Relaxed structures from a DFT study of these cases:
- (cyclopentadienyl)tris(dimethylamido)hafnium adsorbed on a full inhibitor layer of hexanethiol (bound by HexSH → C6H13S* + ½ H2; 5.7 per nm²) on bare Ru(0001)
- the reaction HfCp(NMe2)3 → Hf(C5H5)(NMe2)2* + NMe2* (HfCp(NMe2)3 = (cyclopentadienyl)tris(dimethylamido)hafnium) at a full inhibitor layer of hexanethiol (bound by HexSH → C6H13S* + ½ H2; 5.7 per nm²) on bare Ru(0001)
- the reaction HfCp(NMe2)3 → C11H22HfN3* + H* (by C-H scission; HfCp(NMe2)3 = (cyclopentadienyl)tris(dimethylamido)hafnium) at a full inhibitor layer of hexanethiol (bound by HexSH → C6H13S* + ½ H2; 5.7 per nm²) on bare Ru(0001)
- the reaction [C6H13S]* + HfCp(NMe2)3 → NMe2* + [C6H13S]Hf(C5H5)(NMe2)2 (HfCp(NMe2)3 = (cyclopentadienyl)tris(dimethylamido)hafnium) at a full inhibitor layer of hexanethiol (bound by HexSH → C6H13S* + ½ H2; 5.7 per nm²) on bare Ru(0001)
- (cyclopentadienyl)tris(dimethylamido)hafnium adsorbed on a full inhibitor layer of hexanethiol (bound by HexSH → C6H13S* + ½ H2; 5.7 per nm²), less one molecule per cell, on bare Ru(0001)
- the reaction HfCp(NMe2)3 → C11H22HfN3* + H* (by C-H scission; HfCp(NMe2)3 = (cyclopentadienyl)tris(dimethylamido)hafnium) at a full inhibitor layer of hexanethiol (bound by HexSH → C6H13S* + ½ H2; 5.7 per nm²), less one molecule per cell, on bare Ru(0001)
- the reaction HfCp(NMe2)3 → Hf(C5H5)(NMe2)2* + NMe2* (HfCp(NMe2)3 = (cyclopentadienyl)tris(dimethylamido)hafnium) at a full inhibitor layer of hexanethiol (bound by HexSH → C6H13S* + ½ H2; 5.7 per nm²), less one molecule per cell, on bare Ru(0001)
- the reaction [C6H13S]* + HfCp(NMe2)3 → NMe2* + [C6H13S]Hf(C5H5)(NMe2)2 (HfCp(NMe2)3 = (cyclopentadienyl)tris(dimethylamido)hafnium) at a full inhibitor layer of hexanethiol (bound by HexSH → C6H13S* + ½ H2; 5.7 per nm²), less one molecule per cell, on bare Ru(0001)

They can include metastable forms and reference structures, such as a clean host or a free molecule. Learned potentials proposed many of the starting structures, and made any amorphous part.

A slab (C65H140HfN3Ru100S9), relaxed in r2SCAN+rVV10 with the first 50 atoms held:
318
Lattice="13.485 0 0 -6.7425 11.6784 0 0 0 37.5" pbc="T T F"
Ru 0 1.557 6
Ru 2.697 1.557 6
Ru 5.394 1.557 6
Ru 8.091 1.557 6
Ru 10.788 1.557 6
Ru -1.349 3.893 6
Ru 1.348 3.893 6
Ru 4.045 3.893 6
Ru 6.742 3.893 6
Ru 9.439 3.893 6
Ru -2.697 6.229 6
Ru 0 6.229 6
Ru 2.697 6.229 6
Ru 5.394 6.229 6
Ru 8.091 6.229 6
Ru -4.046 8.564 6
Ru -1.349 8.564 6
Ru 1.348 8.564 6
Ru 4.045 8.564 6
Ru 6.742 8.564 6
Ru -5.394 10.9 6
Ru -2.697 10.9 6
Ru 0 10.9 6
Ru 2.697 10.9 6
Ru 5.394 10.9 6
Ru 1.348 0.779 8.126
Ru 4.045 0.779 8.126
Ru 6.742 0.779 8.126
Ru 9.439 0.779 8.126
Ru 12.136 0.779 8.126
Ru 0 3.114 8.126
Ru 2.697 3.114 8.126
Ru 5.394 3.114 8.126
Ru 8.091 3.114 8.126
Ru 10.788 3.114 8.126
Ru -1.349 5.45 8.126
Ru 1.348 5.45 8.126
Ru 4.045 5.45 8.126
Ru 6.742 5.45 8.126
Ru 9.439 5.45 8.126
Ru -2.697 7.786 8.126
Ru 0 7.786 8.126
Ru 2.697 7.786 8.126
Ru 5.394 7.786 8.126
Ru 8.091 7.786 8.126
Ru -4.046 10.121 8.126
Ru -1.349 10.121 8.126
Ru 1.348 10.121 8.126
Ru 4.045 10.121 8.126
Ru 6.742 10.121 8.126
Ru 0 1.557 10.231
Ru 2.692 1.56 10.234
Ru 8.09 1.558 10.226
Ru 4.041 3.893 10.239
Ru 9.43 3.905 10.249
Ru -2.715 6.233 10.236
Ru 5.39 6.238 10.235
Ru -4.05 8.565 10.243
Ru -1.344 8.566 10.242
Ru 1.348 8.556 10.234
Ru 4.036 8.56 10.244
Ru 6.735 8.565 10.249
Ru -5.394 10.905 10.232
Ru -2.699 10.898 10.245
Ru 0.01 10.904 10.248
Ru 2.691 10.905 10.241
Ru 5.401 1.553 10.25
Ru 10.787 1.561 10.254
Ru -1.366 3.894 10.28
Ru 1.346 3.889 10.254
Ru 6.75 3.897 10.26
Ru 0.001 6.218 10.252
Ru 2.689 6.228 10.256
Ru 8.123 6.215 10.286
Ru 5.399 10.896 10.251
Ru 9.459 0.743 12.304
Ru 1.352 0.769 12.288
Ru 4.087 0.759 12.3
Ru 6.75 0.783 12.324
Ru 12.116 0.815 12.313
Ru -0.003 3.103 12.33
Ru 2.719 3.098 12.323
Ru 5.425 3.112 12.316
Ru 8.082 3.092 12.306
Ru 10.801 3.105 12.324
Ru 1.307 5.41 12.339
Ru 4.044 5.436 12.295
Ru -1.343 5.453 12.304
Ru 6.714 5.466 12.311
Ru -2.695 7.805 12.27
Ru 0.002 7.778 12.309
Ru 2.73 7.758 12.326
Ru 5.409 7.767 12.298
Ru 8.053 7.803 12.319
Ru -4.042 10.12 12.318
Ru -1.374 10.108 12.307
Ru 1.353 10.097 12.303
Ru 4.045 10.115 12.307
Ru 6.746 10.13 12.314
Ru 9.44 5.459 12.578
S 1.336 8.569 14.025
S 10.808 0.004 14.09
S 5.422 0.07 14.101
S 4.082 3.955 14.065
S -5.415 10.96 14.063
S 9.154 3.774 14.176
S -2.695 6.597 14.162
S 6.695 7.141 14.154
S 0.733 4.091 14.287
H -1.499 4.308 15.273
H 7.152 4.247 15.417
H -2.834 8.624 15.423
H 1.742 1.134 15.519
H 2.835 5.314 15.546
H -4.336 7.697 15.539
H 4.838 7.94 15.475
H 6.184 9.089 15.464
H 5.535 1.872 15.634
C -0.482 4.48 15.628
C -3.247 7.631 15.618
C 5.919 8.037 15.604
C 1.169 0.212 15.655
H 0.11 0.484 15.7
H 9.052 0.454 15.654
C 10.139 0.563 15.717
C 5.116 0.87 15.745
C 8.208 4.356 15.675
C 3.822 4.858 15.66
H 4.577 5.646 15.659
H 4.032 0.959 15.84
H 10.369 1.631 15.75
H 8.429 5.422 15.762
H -0.369 5.547 15.832
C 1.055 9.077 15.77
H -0.012 9.313 15.807
H 1.616 10.007 15.887
H -0.476 2.605 16.688
H 0.919 7.123 16.67
H 0.057 11.664 16.748
H 3.252 3.114 16.776
H 2.52 7.844 16.755
C 1.449 8.069 16.831
H 3.719 10.435 16.848
H -4.067 10.821 16.753
H 5.083 11.536 16.845
C 5.722 0.114 16.907
H 8.271 2.556 16.857
C -0.152 3.64 16.855
C 8.59 3.603 16.932
C 3.912 3.983 16.89
H -1.678 6.931 16.896
C -2.767 7.052 16.93
C 6.403 7.47 16.922
H -5.68 10.156 16.922
C -5.122 11.098 16.863
C 3.988 11.497 16.896
H 0.936 3.599 16.988
H 4.93 3.589 16.989
H 9.683 3.586 17.026
H 6.189 6.395 16.962
H 7.494 7.559 16.981
H -1.45 10.784 16.951
H -3.176 6.043 17.064
H -1.874 4.23 18.027
H -2.647 8.897 18.039
C 1.42 0.223 18.145
H 1.975 1.168 18.072
C -0.781 4.196 18.128
H 6.898 4.235 18.119
H 2.487 5.062 18.093
C -3.128 7.914 18.135
H -4.207 8.111 18.147
H 4.684 8.086 18.075
C 5.779 8.152 18.136
H 6.015 9.224 18.121
C 10.262 0.43 18.213
H 0.364 0.509 18.228
C 5.478 0.829 18.233
H 10.537 1.493 18.228
H 5.968 1.811 18.211
C 7.994 4.244 18.182
C 3.539 4.752 18.153
H -0.464 5.24 18.245
H 8.282 5.303 18.214
H 4.123 5.681 18.2
C 1.116 8.64 18.208
H 0.042 8.866 18.246
H 9.165 0.406 18.259
H 4.405 1.031 18.344
H 1.626 9.607 18.322
H -0.805 2.402 19.332
H 0.958 6.785 19.295
H -3.842 10.874 19.324
C 5.967 0.047 19.444
H 3.211 3.007 19.371
H 0.681 3.325 19.449
C -0.412 3.427 19.39
C 3.769 3.951 19.427
H -1.635 7.076 19.441
H 2.547 7.519 19.372
C 6.257 7.539 19.447
C 1.474 7.75 19.389
C -4.9 11.157 19.402
C 4.098 11.427 19.443
H 5.194 11.409 19.365
H 0.304 11.54 19.355
H 8.116 2.517 19.47
H 9.536 3.54 19.501
C 8.438 3.567 19.471
H 4.828 3.666 19.49
H -3.19 6.278 19.528
H 5.983 6.476 19.474
C -2.716 7.266 19.451
H 7.355 7.561 19.475
H -5.457 10.212 19.472
H 3.784 10.375 19.47
H -1.247 10.733 19.451
H 2.194 1.226 20.596
H -2.016 4.201 20.596
H 2.301 4.939 20.642
H -2.562 9.062 20.619
C 1.628 0.29 20.673
C 10.451 0.437 20.746
H 0.574 0.588 20.738
H 10.728 1.496 20.684
C -0.925 4.106 20.653
H 6.823 4.282 20.699
C 7.921 4.261 20.723
C 3.371 4.701 20.689
H -0.542 5.133 20.679
H 8.237 5.312 20.708
H 3.89 5.668 20.709
C -3.072 8.092 20.678
H 4.617 8.225 20.659
C 5.714 8.238 20.685
H -4.144 8.321 20.662
C 1.104 8.396 20.719
H 0.04 8.664 20.697
H 5.999 9.296 20.653
C 5.681 0.751 20.764
H 4.604 0.943 20.844
H 6.159 1.738 20.756
H 1.647 9.346 20.818
H 9.358 0.422 20.852
C -0.539 3.385 21.937
H 0.854 6.563 21.853
C 1.384 7.516 21.928
H -3.663 10.904 21.881
C -4.708 11.221 21.935
H 0.484 11.429 21.907
H 5.451 11.455 21.852
H -0.955 2.374 21.966
H 3.153 2.968 21.978
H 0.548 3.296 22.029
C 8.395 3.598 22.007
C 3.673 3.931 21.967
H -1.64 7.194 22.039
H 2.45 7.29 22.016
C -2.713 7.399 21.985
C 6.205 7.613 21.983
H 7.298 7.621 22.034
H -1.098 10.67 22.035
C 4.363 11.478 21.963
C -0.588 11.636 21.974
H 8.059 2.558 22.063
H 9.489 3.589 22.059
H 4.743 3.723 22.058
H -3.235 6.442 22.075
H 5.882 6.571 22.068
H -5.316 10.322 22.073
H 4.029 10.446 22.095
H 1.92 0.162 22.826
H -0.905 3.918 22.818
H 10.886 0.342 22.885
H 5.974 0.494 22.908
H 8.022 4.111 22.896
H 3.363 4.486 22.855
H -2.981 8.008 22.851
H 1.068 7.999 22.855
H 5.828 8.152 22.856
H 8.686 0.579 23.651
H 3.485 8.876 23.744
H -0.082 0.991 23.847
H 2.155 9.978 24.112
H 9.921 2.8 24.494
H 6.23 11.076 24.489
C 2.897 9.32 24.562
C 8.671 0.966 24.659
C -0.214 0.409 24.772
C 9.317 2.142 25.1
H -0.738 3.005 25.078
H 2.366 8.487 25.051
H 5.396 8.734 25.215
H 0.77 0.353 25.262
N 3.744 10.031 25.489
N 12.284 1.014 25.639
C 8.003 0.387 25.767
H 0.684 11.152 25.754
C -0.828 2.372 25.974
C 4.761 9.134 26.02
Hf 10.513 0.237 26.276
C 9.063 2.283 26.484
H 0.141 2.406 26.494
H 4.312 8.273 26.539
H -1.566 2.834 26.637
H 5.409 9.652 26.731
C 8.244 1.201 26.894
H 9.422 3.076 27.123
H 7.883 1.027 27.896
N 4.182 11.575 28.251
H 12.786 0.848 28.386
H 2.404 10.473 28.479
C 12.068 0.329 29.022
C 3.239 10.851 29.076
H 5.842 11.151 29.485
H 3.714 9.982 29.555
H 11.782 1.007 29.841
H 2.82 11.476 29.882

A slab (C65H140HfN3Ru100S9), relaxed in r2SCAN+rVV10 with the first 50 atoms held:
318
Lattice="13.485 0 0 -6.7425 11.6784 0 0 0 37.5" pbc="T T F"
Ru 0 1.557 6
Ru 2.697 1.557 6
Ru 5.394 1.557 6
Ru 8.091 1.557 6
Ru 10.788 1.557 6
Ru -1.349 3.893 6
Ru 1.348 3.893 6
Ru 4.045 3.893 6
Ru 6.742 3.893 6
Ru 9.439 3.893 6
Ru -2.697 6.229 6
Ru 0 6.229 6
Ru 2.697 6.229 6
Ru 5.394 6.229 6
Ru 8.091 6.229 6
Ru -4.046 8.564 6
Ru -1.349 8.564 6
Ru 1.348 8.564 6
Ru 4.045 8.564 6
Ru 6.742 8.564 6
Ru -5.394 10.9 6
Ru -2.697 10.9 6
Ru 0 10.9 6
Ru 2.697 10.9 6
Ru 5.394 10.9 6
Ru 1.348 0.779 8.126
Ru 4.045 0.779 8.126
Ru 6.742 0.779 8.126
Ru 9.439 0.779 8.126
Ru 12.136 0.779 8.126
Ru 0 3.114 8.126
Ru 2.697 3.114 8.126
Ru 5.394 3.114 8.126
Ru 8.091 3.114 8.126
Ru 10.788 3.114 8.126
Ru -1.349 5.45 8.126
Ru 1.348 5.45 8.126
Ru 4.045 5.45 8.126
Ru 6.742 5.45 8.126
Ru 9.439 5.45 8.126
Ru -2.697 7.786 8.126
Ru 0 7.786 8.126
Ru 2.697 7.786 8.126
Ru 5.394 7.786 8.126
Ru 8.091 7.786 8.126
Ru -4.046 10.121 8.126
Ru -1.349 10.121 8.126
Ru 1.348 10.121 8.126
Ru 4.045 10.121 8.126
Ru 6.742 10.121 8.126
Ru 0.007 1.55 10.235
Ru 2.693 1.556 10.23
Ru 8.09 1.558 10.225
Ru 1.354 3.879 10.244
Ru 4.045 3.892 10.238
Ru 9.431 3.911 10.247
Ru -2.716 6.235 10.245
Ru -0.01 6.228 10.238
Ru 5.391 6.238 10.236
Ru -1.349 8.563 10.235
Ru 1.35 8.557 10.235
Ru 4.037 8.564 10.238
Ru 6.736 8.565 10.249
Ru -5.391 10.905 10.239
Ru -2.698 10.899 10.248
Ru 2.695 10.903 10.248
Ru 5.399 10.894 10.25
Ru 5.399 1.558 10.255
Ru 10.786 1.562 10.255
Ru -1.363 3.897 10.271
Ru 6.745 3.898 10.263
Ru 2.7 6.229 10.258
Ru 8.125 6.214 10.288
Ru -4.045 8.564 10.256
Ru 0.012 10.902 10.255
Ru 9.464 0.745 12.3
Ru 1.355 0.781 12.3
Ru 4.086 0.763 12.3
Ru 6.747 0.792 12.324
Ru 12.116 0.82 12.307
Ru 0.01 3.112 12.311
Ru 2.702 3.096 12.318
Ru 5.407 3.12 12.325
Ru 8.078 3.095 12.299
Ru 10.792 3.11 12.314
Ru -1.297 5.408 12.332
Ru 1.35 5.447 12.283
Ru 4.039 5.432 12.306
Ru 6.712 5.468 12.318
Ru -2.681 7.783 12.299
Ru 0.017 7.796 12.285
Ru 2.724 7.765 12.33
Ru 5.404 7.773 12.292
Ru 8.055 7.8 12.319
Ru -4.042 10.12 12.325
Ru -1.375 10.111 12.309
Ru 1.352 10.112 12.32
Ru 4.048 10.126 12.309
Ru 6.746 10.13 12.315
Ru 9.458 5.472 12.61
S 5.419 0.047 14.087
S 3.934 3.964 14.097
S 6.667 7.113 14.136
S 1.309 8.535 14.06
S -5.439 10.971 14.079
S 4.053 11.641 14.095
S 9.123 3.764 14.185
S -0.107 4.466 14.183
S -2.847 6.733 14.3
H 7.059 4.214 15.331
H -1.458 2.907 15.414
H 4.763 7.883 15.416
H 1.7 1.147 15.541
H 2.382 5.08 15.522
H 8.841 7.85 15.539
H -3.127 8.76 15.539
H 6.142 8.986 15.527
H 0.032 0.561 15.639
C -1.109 3.916 15.644
C 8.101 4.299 15.648
H 0.185 7.081 15.57
C 5.84 7.937 15.599
H 2.176 11.481 15.552
C 1.082 0.252 15.657
C 9.894 0.283 15.673
H 9.749 1.365 15.7
H 5.397 1.755 15.725
H -1.969 4.592 15.678
C 3.432 4.812 15.673
H 4.027 5.728 15.705
C -3.563 7.765 15.671
C 0.504 8.123 15.673
H -0.389 8.757 15.698
C 5.016 0.73 15.754
H 3.926 0.772 15.812
H 8.331 5.357 15.785
H 8.064 2.459 16.765
H 3.041 3.047 16.835
H 2.285 7.696 16.794
H 4.035 10.368 16.816
H -4.263 10.799 16.835
H -0.053 11.499 16.76
H 11.66 0.207 16.891
H 0.552 3.291 16.866
C 8.407 3.493 16.893
C -0.303 3.977 16.925
C 3.644 3.961 16.906
H 5.943 6.237 16.907
C 6.249 7.291 16.906
C 1.395 8.334 16.878
H 1.752 9.37 16.904
H 7.569 10.225 16.939
H -1.557 10.594 16.891
C -5.306 11.135 16.895
C 3.908 11.455 16.884
C -1.136 11.608 16.898
H 9.494 3.445 17.04
H 4.691 3.637 16.953
H 0.115 4.985 17.038
H -2.075 6.915 16.955
C -3.151 7.126 16.986
H 7.342 7.284 16.987
H 9.846 6.147 17.084
H 6.672 4.091 18.036
H 1.851 1.183 18.116
H 11.929 2.63 18.057
C -1.154 3.649 18.149
C 7.765 4.106 18.134
H 0.272 6.981 18.121
H 4.569 7.989 18.073
C 5.667 7.993 18.129
H 5.962 9.051 18.12
C 9.937 0.146 18.181
C 1.231 0.277 18.166
H 0.192 0.628 18.21
C 5.311 0.606 18.234
H 9.808 1.234 18.225
H 5.78 1.599 18.244
H -2.023 4.32 18.171
C 3.294 4.722 18.181
H 2.241 5.028 18.151
H 8.042 5.166 18.194
H 3.879 5.651 18.215
C -3.449 7.959 18.227
C 0.644 8.014 18.168
H -4.505 8.259 18.242
H -0.248 8.652 18.233
H -2.873 8.893 18.188
H 2.18 11.401 18.173
H 4.23 0.786 18.316
H 11.683 0.104 19.437
H 7.853 2.367 19.413
H 2.965 2.994 19.425
C 8.173 3.418 19.429
C 3.556 3.919 19.448
H 5.811 6.295 19.444
C 6.119 7.348 19.433
H 2.363 7.535 19.373
C 1.478 8.184 19.429
H 4.066 10.266 19.382
H -1.438 10.505 19.449
H -4.139 10.841 19.396
C -5.181 11.185 19.437
H 0.115 11.318 19.386
C 3.929 11.353 19.427
H 0.471 3.101 19.456
H 9.27 3.395 19.494
H 4.607 3.6 19.465
C -0.389 3.784 19.458
H 0.031 4.798 19.52
H 9.782 6.272 19.536
H -2.061 6.883 19.471
C -3.112 7.199 19.504
H 7.217 7.334 19.467
H 1.855 9.213 19.486
H -5.794 10.274 19.48
C -0.966 11.497 19.452
H 11.822 2.513 20.637
H 6.521 4.119 20.614
H 0.316 6.832 20.623
H 4.493 8.07 20.638
C 9.958 0.041 20.722
C 1.349 0.319 20.708
H 1.958 1.23 20.653
H 5.916 1.524 20.749
C -1.243 3.526 20.693
C 7.616 4.106 20.668
H -2.099 4.212 20.684
C 3.242 4.693 20.721
H 2.185 4.985 20.711
H 7.924 5.158 20.662
H 3.813 5.629 20.718
C 0.694 7.859 20.694
C 5.589 8.045 20.679
H -0.193 8.503 20.74
H 5.911 9.093 20.669
H 2.213 11.273 20.714
C 5.455 0.529 20.762
H 0.306 0.658 20.751
H 4.374 0.703 20.818
H 9.801 1.125 20.757
C -3.36 7.993 20.779
H -4.404 8.326 20.802
H -2.756 8.909 20.755
H 2.396 7.374 21.949
H 4.122 10.178 21.946
H -4.009 10.879 21.947
H 11.709 0.045 21.998
H 7.749 2.399 21.995
H 0.371 2.99 22.041
H 2.979 2.975 22.021
C 8.065 3.445 21.96
H 9.155 3.457 22.045
H 4.608 3.646 22.044
C -0.465 3.693 21.991
C 3.548 3.909 21.99
H 5.718 6.336 22.013
H -1.993 6.881 22.043
C -3.041 7.197 22.037
C 6.041 7.38 21.972
C 1.51 8.015 21.969
C -5.047 11.222 21.971
H 0.257 11.275 21.969
C 3.974 11.26 21.957
C -0.824 11.443 21.995
H -0.051 4.702 22.071
H 9.829 6.294 22.095
H 7.132 7.387 22.057
H 1.851 9.047 22.096
H -5.682 10.337 22.074
H -1.302 10.461 22.056
H 7.66 3.942 22.844
H 5.636 7.89 22.849
H 1.565 0.151 22.869
H 5.684 0.306 22.914
H -1.095 3.525 22.868
H 3.299 4.48 22.887
H 0.926 7.749 22.852
H -3.22 7.78 22.943
H 3.459 11.512 22.886
H 5.834 10.246 23.811
H 8.215 0.891 23.864
H -0.451 0.979 23.899
H 10.523 2.241 23.865
C 8.627 1.435 24.701
C 9.84 2.158 24.697
H 1.247 9.026 24.775
C 5.648 10.247 24.895
H 0.734 10.712 24.872
C 12.937 0.881 24.992
H 4.887 9.492 25.102
H 0.451 0.63 25.381
H -0.816 1.86 25.393
H 6.584 9.933 25.382
N 5.222 11.554 25.357
C 1.106 9.874 25.459
C 8.049 1.551 25.989
C 10.021 2.711 25.986
N 2.338 10.206 26.14
H 3.014 8.197 26.208
H 0.318 9.581 26.172
Hf 10.2 0.231 26.32
H 7.124 1.096 26.312
H 10.858 3.309 26.314
C 8.909 2.338 26.784
C 2.81 9.044 26.881
H 3.729 9.271 27.426
H 2.061 8.705 27.613
H 8.76 2.601 27.82
H 12.884 0.151 27.992
N 10.81 0.132 28.267
C 12.153 0.168 28.801
H 8.809 0.069 28.912
C 9.821 0.131 29.324
H 12.332 1.07 29.407
H 5.605 10.981 29.453
H 9.874 1.038 29.948
H 3.209 10.947 29.995

A slab (C54H117Ru100S9), relaxed in r2SCAN+rVV10 with the first 50 atoms held:
280
Lattice="13.485 0 0 -6.7425 11.6784 0 0 0 30" pbc="T T F"
Ru 0 1.557 6
Ru 2.697 1.557 6
Ru 5.394 1.557 6
Ru 8.091 1.557 6
Ru 10.788 1.557 6
Ru -1.349 3.893 6
Ru 1.348 3.893 6
Ru 4.045 3.893 6
Ru 6.742 3.893 6
Ru 9.439 3.893 6
Ru -2.697 6.229 6
Ru 0 6.229 6
Ru 2.697 6.229 6
Ru 5.394 6.229 6
Ru 8.091 6.229 6
Ru -4.046 8.564 6
Ru -1.349 8.564 6
Ru 1.348 8.564 6
Ru 4.045 8.564 6
Ru 6.742 8.564 6
Ru -5.394 10.9 6
Ru -2.697 10.9 6
Ru 0 10.9 6
Ru 2.697 10.9 6
Ru 5.394 10.9 6
Ru 1.348 0.779 8.126
Ru 4.045 0.779 8.126
Ru 6.742 0.779 8.126
Ru 9.439 0.779 8.126
Ru 12.136 0.779 8.126
Ru 0 3.114 8.126
Ru 2.697 3.114 8.126
Ru 5.394 3.114 8.126
Ru 8.091 3.114 8.126
Ru 10.788 3.114 8.126
Ru -1.349 5.45 8.126
Ru 1.348 5.45 8.126
Ru 4.045 5.45 8.126
Ru 6.742 5.45 8.126
Ru 9.439 5.45 8.126
Ru -2.697 7.786 8.126
Ru 0 7.786 8.126
Ru 2.697 7.786 8.126
Ru 5.394 7.786 8.126
Ru 8.091 7.786 8.126
Ru -4.046 10.121 8.126
Ru -1.349 10.121 8.126
Ru 1.348 10.121 8.126
Ru 4.045 10.121 8.126
Ru 6.742 10.121 8.126
Ru 0.006 1.55 10.234
Ru 2.693 1.556 10.23
Ru 8.09 1.558 10.225
Ru 1.354 3.879 10.244
Ru 4.045 3.892 10.238
Ru 9.432 3.91 10.248
Ru -2.716 6.235 10.244
Ru -0.01 6.227 10.239
Ru 5.392 6.238 10.236
Ru -1.349 8.564 10.235
Ru 1.351 8.558 10.235
Ru 4.037 8.563 10.238
Ru 6.736 8.564 10.25
Ru -5.391 10.904 10.239
Ru -2.698 10.899 10.248
Ru 2.695 10.903 10.248
Ru 5.399 10.894 10.25
Ru 5.399 1.558 10.256
Ru 10.786 1.562 10.255
Ru -1.364 3.897 10.271
Ru 6.746 3.898 10.263
Ru 2.7 6.23 10.258
Ru 8.125 6.214 10.288
Ru -4.046 8.564 10.256
Ru 0.013 10.901 10.255
Ru 9.463 0.746 12.302
Ru 1.355 0.78 12.298
Ru 4.087 0.762 12.3
Ru 6.747 0.79 12.324
Ru 12.118 0.819 12.307
Ru 0.01 3.112 12.309
Ru 2.702 3.096 12.318
Ru 5.408 3.121 12.326
Ru 8.078 3.095 12.301
Ru 10.792 3.109 12.316
Ru -1.298 5.409 12.332
Ru 1.351 5.447 12.283
Ru 4.039 5.432 12.304
Ru 6.713 5.466 12.318
Ru -2.681 7.783 12.298
Ru 0.018 7.796 12.285
Ru 2.723 7.765 12.33
Ru 5.403 7.772 12.293
Ru 8.055 7.8 12.32
Ru -4.04 10.119 12.325
Ru -1.374 10.11 12.308
Ru 1.352 10.111 12.321
Ru 4.049 10.125 12.309
Ru 6.747 10.13 12.316
Ru 9.457 5.471 12.611
S 5.42 0.053 14.088
S 3.936 3.965 14.097
S 6.667 7.113 14.136
S 1.305 8.534 14.062
S -5.433 10.971 14.079
S 4.047 11.636 14.092
S 9.125 3.761 14.186
S -0.1 4.47 14.178
S -2.844 6.732 14.3
H -1.444 2.918 15.424
H 7.071 4.203 15.352
H 4.79 7.9 15.441
H 1.731 1.162 15.518
H 2.397 5.101 15.517
H 8.847 7.863 15.529
H -3.118 8.768 15.525
C 1.102 0.276 15.644
H 0.056 0.598 15.621
C -1.099 3.931 15.644
H 0.175 7.09 15.578
C 5.869 7.936 15.615
H 6.187 8.981 15.55
H 2.191 11.425 15.567
C 9.905 0.236 15.685
C 5.031 0.765 15.746
H 9.747 1.316 15.729
H 5.425 1.784 15.705
C 8.115 4.289 15.661
H -1.961 4.604 15.671
C 3.446 4.829 15.668
H 4.045 5.742 15.691
C -3.558 7.775 15.664
C 0.496 8.132 15.677
H -0.395 8.768 15.698
H 3.941 0.821 15.804
H 8.344 5.347 15.799
H 8.092 2.444 16.77
H 3.054 3.072 16.841
H 2.277 7.711 16.801
H 4.047 10.315 16.822
H -4.258 10.826 16.842
H -0.048 11.534 16.767
H 11.691 0.145 16.876
H 0.563 3.326 16.873
C 8.433 3.479 16.901
C -0.293 4.01 16.923
C 3.656 3.987 16.907
H 5.962 6.222 16.908
C 6.277 7.272 16.914
C 1.387 8.348 16.882
H 1.744 9.385 16.9
H -5.916 10.264 16.94
H -1.554 10.632 16.888
C -5.299 11.169 16.892
C 3.934 11.404 16.886
C -1.132 11.645 16.896
H 9.521 3.433 17.038
H 4.703 3.663 16.958
H 0.122 5.021 17.024
H -2.075 6.931 16.96
C -3.151 7.146 16.986
H 7.37 7.258 16.992
H 9.842 6.17 17.092
H 1.862 1.224 18.104
H 11.939 2.674 18.065
C -1.145 3.694 18.148
H 6.707 4.062 18.068
H 2.248 5.057 18.144
H 0.269 7.005 18.141
H 4.604 7.975 18.087
C 5.701 7.973 18.141
H 6.002 9.029 18.135
C 9.984 0.117 18.188
C 1.232 0.325 18.153
C 5.304 0.647 18.227
H 0.196 0.689 18.177
H 9.867 1.207 18.217
H 5.78 1.636 18.243
C 7.802 4.078 18.156
H -2.014 4.365 18.164
C 3.303 4.755 18.177
H 8.077 5.138 18.224
H 3.884 5.686 18.207
C -3.45 7.993 18.217
C 0.639 8.038 18.176
H -4.504 8.297 18.225
H -0.253 8.676 18.237
H -2.871 8.925 18.17
H 2.222 11.385 18.197
H 4.224 0.835 18.294
H 11.745 0.072 19.424
H 7.913 2.32 19.406
H 2.979 3.031 19.428
C 8.227 3.372 19.437
C 3.566 3.959 19.448
C 6.151 7.325 19.444
H 2.358 7.57 19.385
C 1.478 8.226 19.432
H 4.098 10.249 19.421
H -1.471 10.544 19.437
H -4.169 10.901 19.429
C -5.212 11.242 19.437
C 3.983 11.34 19.437
H 0.086 11.352 19.404
H 0.483 3.162 19.457
H 9.324 3.358 19.489
H 4.618 3.644 19.468
C -0.382 3.839 19.457
H 0.029 4.855 19.52
H 5.836 6.273 19.458
H 9.775 6.319 19.539
H -2.068 6.929 19.479
C -3.12 7.246 19.503
H 7.249 7.305 19.477
H 1.864 9.253 19.464
H -5.825 10.33 19.469
C -0.996 11.535 19.45
H 11.824 2.56 20.618
C 10.027 0.084 20.723
C 1.274 0.387 20.692
H 0.237 0.744 20.68
H 9.875 1.169 20.71
H 1.899 1.288 20.662
C -1.238 3.57 20.688
H 6.582 4.039 20.653
C 7.678 4.032 20.696
H -2.092 4.259 20.685
C 3.246 4.734 20.72
H 2.189 5.024 20.707
H 7.98 5.086 20.707
H 3.817 5.67 20.719
H 0.317 6.911 20.673
C 0.7 7.939 20.71
C 5.627 8.03 20.687
H 4.53 8.053 20.654
H -0.184 8.589 20.742
H -2.771 8.963 20.745
H 5.947 9.079 20.666
H 2.28 11.322 20.745
C 5.403 0.564 20.755
H 4.32 0.738 20.793
H 5.864 1.56 20.752
C -3.376 8.049 20.77
H -4.42 8.385 20.782
H 11.775 0.162 22.005
H 7.829 2.305 22.003
H 0.381 3.024 22.023
H 2.981 3.014 22.015
C 8.141 3.353 21.977
C -0.464 3.717 21.991
H 4.61 3.684 22.043
C 3.55 3.948 21.988
H 5.757 6.338 22.041
C -3.069 7.259 22.035
C 6.091 7.378 21.983
H 2.394 7.464 21.978
C 1.528 8.133 21.972
H 1.903 9.158 22.039
H 4.201 10.286 22.025
H -5.833 10.406 22.041
H -1.38 10.495 22.043
H -4.161 10.963 22.027
C -5.201 11.296 21.978
H 0.185 11.303 21.98
C 4.047 11.367 21.981
C -0.895 11.474 21.991
H 9.232 3.371 22.054
H -0.061 4.729 22.094
H 9.806 6.353 22.086
H -2.02 6.948 22.054
H 7.182 7.375 22.051
H 1.344 0.228 22.862
H 5.605 0.334 22.91
H -1.093 3.519 22.86
H 7.736 3.846 22.863
H 3.298 4.516 22.885
H -3.263 7.843 22.937
H 0.945 7.933 22.873
H 5.703 7.903 22.859
H 3.512 11.667 22.885
